Relaxed structures: monolayer MoSSe (Se side down) on Zr(10-10)

The learned potential PET-MAD placed the sheet on the contact. DFT then relaxed the sheet and the contact's outer planes.

The sheet on a slab of the contact (Mo24S24Se24Zr104), relaxed in r2SCAN+rVV10:
176
Lattice="-12.9466 -5.6061 0 0 -16.8182 0 0 0 28.5104" pbc="T T F"
Zr -11.951 -20.052 6.916
Zr -3.984 -17.896 6.916
Zr -6.971 -16.602 6.916
Zr -9.959 -15.309 6.916
Zr -1.992 -13.153 6.916
Zr -4.979 -11.859 6.916
Zr -7.967 -10.565 6.916
Zr -10.955 -9.272 6.916
Zr 0 -8.409 6.916
Zr -2.988 -7.115 6.916
Zr -5.975 -5.822 6.916
Zr -8.963 -4.528 6.916
Zr -0.996 -2.372 6.916
Zr -9.461 -18.328 7.731
Zr -12.449 -17.034 7.731
Zr -1.494 -16.171 7.731
Zr -4.481 -14.878 7.731
Zr -7.469 -13.584 7.731
Zr -10.457 -12.29 7.731
Zr -2.49 -10.134 7.731
Zr -5.477 -8.84 7.731
Zr -8.465 -7.547 7.731
Zr -11.453 -6.253 7.731
Zr -0.498 -5.39 7.731
Zr -3.486 -4.097 7.731
Zr -6.473 -2.803 7.731
Zr -10.457 -20.699 9.622
Zr -5.477 -17.249 9.622
Zr -8.465 -15.956 9.622
Zr -11.453 -14.662 9.622
Zr -0.498 -13.8 9.622
Zr -3.486 -12.506 9.622
Zr -6.473 -11.212 9.622
Zr -9.461 -9.918 9.622
Zr -12.449 -8.625 9.622
Zr -1.494 -7.762 9.622
Zr -4.481 -6.468 9.622
Zr -7.469 -5.175 9.622
Zr -2.49 -1.725 9.622
Zr -7.967 -18.974 10.443
Zr -10.955 -17.681 10.443
Zr -2.988 -15.525 10.443
Zr -5.975 -14.231 10.443
Zr -8.963 -12.937 10.443
Zr -11.951 -11.643 10.443
Zr -0.996 -10.781 10.443
Zr -3.984 -9.487 10.443
Zr -6.971 -8.194 10.443
Zr -9.959 -6.9 10.443
Zr -1.992 -4.744 10.443
Zr -4.979 -3.45 10.443
Zr 0 0 10.443
Zr -11.951 -20.052 12.411
Zr -3.984 -17.896 12.411
Zr -6.971 -16.602 12.411
Zr -9.959 -15.309 12.411
Zr -1.992 -13.153 12.411
Zr -4.979 -11.859 12.411
Zr -7.967 -10.565 12.411
Zr -10.955 -9.272 12.411
Zr 0 -8.409 12.411
Zr -2.988 -7.115 12.411
Zr -5.975 -5.822 12.411
Zr -8.963 -4.528 12.411
Zr -0.996 -2.372 12.411
Zr -9.461 -18.328 13.172
Zr -12.449 -17.034 13.172
Zr -1.494 -16.171 13.172
Zr -4.481 -14.878 13.172
Zr -7.469 -13.584 13.172
Zr -10.457 -12.29 13.172
Zr -2.49 -10.134 13.172
Zr -5.477 -8.84 13.172
Zr -8.465 -7.547 13.172
Zr -11.453 -6.253 13.172
Zr -0.498 -5.39 13.172
Zr -3.486 -4.097 13.172
Zr -6.473 -2.803 13.172
Zr -10.443 -20.697 15.139
Zr -5.377 -17.327 15.202
Zr -8.238 -15.931 15.215
Zr -0.31 -13.693 15.219
Zr -6.429 -11.288 15.197
Zr -1.57 -7.713 15.243
Zr -7.452 -5.207 15.159
Zr -2.444 -1.75 15.164
Zr -11.362 -14.728 15.265
Zr -3.336 -12.559 15.272
Zr -9.66 -9.906 15.282
Zr -12.475 -8.592 15.305
Zr -4.633 -6.514 15.289
Zr -7.959 -18.961 15.723
Zr -9.011 -12.878 15.692
Zr -0.052 -16.747 15.773
Zr -2.818 -15.489 15.781
Zr -11.936 -11.756 15.816
Zr -1.079 -10.687 15.759
Zr -3.915 -9.54 15.756
Zr -7.103 -8.269 15.843
Zr -2.06 -4.724 15.811
Zr -10.01 -6.851 15.885
Zr -5.072 -3.519 15.899
Zr -10.681 -17.627 16.03
Zr -5.803 -14.332 16.028
Se -5.657 -18.371 17.838
Se -10.509 -21.274 17.872
Se -12.101 -7.374 17.879
Se -7.257 -4.536 17.866
Se -12.338 -18.54 17.961
Se -7.432 -15.65 17.971
Se -10.595 -15.55 17.981
Se -3.867 -4.593 18.013
Se -2.425 -1.694 18.006
Se -8.926 -18.483 18.094
Se -4.104 -15.669 18.072
Se -0.869 -15.693 18.084
Se -2.531 -12.82 18.071
Se -10.414 -10.144 18.09
Se -8.704 -7.406 18.104
Se -5.544 -7.348 18.062
Se -2.31 -7.344 18.121
Se -0.691 -4.566 18.119
Se -5.688 -12.764 18.207
Se -7.184 -10.091 18.185
Se -12.111 -12.877 18.296
Se -8.889 -12.846 18.32
Se -4.006 -10.087 18.343
Se -0.832 -10.032 18.311
Mo -5.643 -3.526 19.612
Mo -12.087 -20.379 19.734
Mo -8.893 -20.445 19.698
Mo -10.624 -17.536 19.703
Mo -7.249 -17.494 19.743
Mo -10.476 -6.322 19.655
Mo -4.021 -17.602 19.758
Mo -5.749 -14.768 19.79
Mo -2.469 -14.677 19.814
Mo -12.018 -9.142 19.798
Mo -3.937 -6.404 19.836
Mo -7.181 -6.281 19.784
Mo -2.388 -3.465 19.806
Mo -0.844 -0.808 19.761
Mo -8.922 -14.812 19.876
Mo -0.866 -12.009 19.875
Mo -8.854 -9.203 19.905
Mo -12.108 -14.779 19.958
Mo -4.026 -11.994 19.974
Mo -10.502 -11.903 19.984
Mo -7.259 -11.92 19.986
Mo -5.646 -9.129 19.971
Mo -2.408 -9.097 20.024
Mo -0.815 -6.366 19.968
S -10.49 -21.333 21.221
S -8.928 -18.511 21.174
S -5.672 -18.536 21.196
S -0.792 -15.714 21.237
S -12.07 -7.229 21.214
S -7.213 -4.396 21.207
S -4.065 -4.425 21.22
S -12.109 -18.552 21.278
S -7.285 -15.74 21.345
S -4.08 -15.716 21.271
S -8.871 -7.199 21.257
S -0.758 -4.39 21.333
S -2.427 -1.645 21.328
S -10.505 -15.809 21.371
S -5.671 -12.979 21.437
S -10.501 -10.005 21.443
S -5.624 -7.188 21.37
S -12.122 -12.887 21.486
S -8.887 -12.937 21.458
S -2.413 -12.946 21.452
S -0.781 -10.151 21.465
S -4.04 -10.091 21.504
S -7.266 -10.043 21.495
S -2.422 -7.216 21.51
